Relaxed surfaces of As2Ca3 (R-3c)

Miller indices refer to the conventional cell with roughly a = 7.5 Å, c = 19.4 Å. A slab's termination, or an adsorbate's site, needn't be the most stable one. Unless it was free, the lattice is the bulk crystal's, which may come from another functional.

A (01-12) slab (12 As and 18 Ca atoms), relaxed in r2SCAN:
30
Lattice="7.4665 0 0 0 7.7484 0 0 0 28.888" pbc="T T F"
Ca 2.555 1.049 7.654
Ca 1.178 4.924 7.654
As 0.019 2.294 7.859
As 3.714 6.168 7.859
Ca 5.904 0.117 8.952
Ca 5.296 3.991 8.952
As 3.739 1.839 10.192
As 7.461 5.713 10.192
Ca 1.037 2.894 10.637
Ca 2.697 6.768 10.637
Ca 4.825 1.45 12.867
Ca 6.375 5.324 12.867
As 7.461 2.574 13.317
As 3.739 6.448 13.317
Ca 1.567 0.415 14.444
Ca 2.167 4.289 14.444
As 3.739 2.13 15.571
As 7.461 6.005 15.571
Ca 6.375 3.254 16.021
Ca 4.825 7.129 16.021
Ca 2.697 1.811 18.251
Ca 1.037 5.685 18.251
As 7.461 2.866 18.696
As 3.739 6.74 18.696
Ca 5.904 0.714 19.936
Ca 5.296 4.588 19.936
As 3.714 2.411 21.029
As 0.019 6.285 21.029
Ca 1.178 3.655 21.234
Ca 2.555 7.529 21.234

A (10-14) slab (12 As and 18 Ca atoms), relaxed in r2SCAN with the first 12 atoms held:
30
Lattice="7.4665 0 0 0 10.7605 0 0 0 26.6273" pbc="T T F"
Ca 5.902 2.69 11.379
Ca 1.564 8.07 11.379
Ca 2.649 4.195 12.503
Ca 4.818 9.575 12.503
As 3.733 1.456 13.032
As 3.733 6.836 13.032
As 0 3.725 13.595
As 0 9.105 13.595
Ca 1.085 0.986 14.124
Ca 6.382 6.366 14.124
Ca 5.297 2.491 15.248
Ca 2.169 7.871 15.248
Ca 4.62 1.466 8.245
Ca 0.911 4.225 8.787
Ca 6.652 9.395 8.913
As 7.315 1.49 9.011
As 7.361 6.729 9.528
As 3.832 9.587 9.634
As 3.576 3.701 9.687
Ca 4.573 6.506 10.057
Ca 2.251 1.114 10.558
Ca 1.483 4.066 16.07
Ca 6.627 9.435 16.57
As 0.157 1.48 16.941
As 7.368 6.355 16.993
As 3.839 9.212 17.1
As 3.885 3.691 17.616
Ca 4.548 6.546 17.714
Ca 2.822 0.956 17.84
Ca 6.58 3.715 18.383

A (11-20) slab (12 As and 18 Ca atoms), relaxed in r2SCAN:
30
Lattice="7.7484 0 0 0.5535 10.7462 0 0 0 25.6149" pbc="T T F"
Ca 4.289 8.06 7.859
Ca 1.169 1.148 8.255
Ca 6.856 4.225 8.255
As 6.177 1.529 9.034
As 1.848 3.844 9.034
As 6.402 6.895 9.098
As 2.177 9.225 9.098
Ca 1.453 6.513 10.095
Ca 7.126 9.606 10.095
Ca 4.013 2.687 10.609
Ca 0.138 2.687 11.304
Ca 5.327 6.502 11.764
Ca 3.252 9.617 11.764
As 2.29 1.532 12.827
As 5.736 3.841 12.827
As 2.566 6.905 12.788
As 6.012 9.215 12.788
Ca 5.05 1.129 13.851
Ca 2.975 4.244 13.851
Ca 0.415 8.06 14.31
Ca 4.289 8.06 15.006
Ca 1.176 1.14 15.52
Ca 6.849 4.233 15.52
As 6.125 1.522 16.517
As 1.9 3.851 16.517
As 6.454 6.902 16.581
As 2.125 9.217 16.581
Ca 1.446 6.521 17.36
Ca 7.132 9.598 17.36
Ca 4.013 2.687 17.756
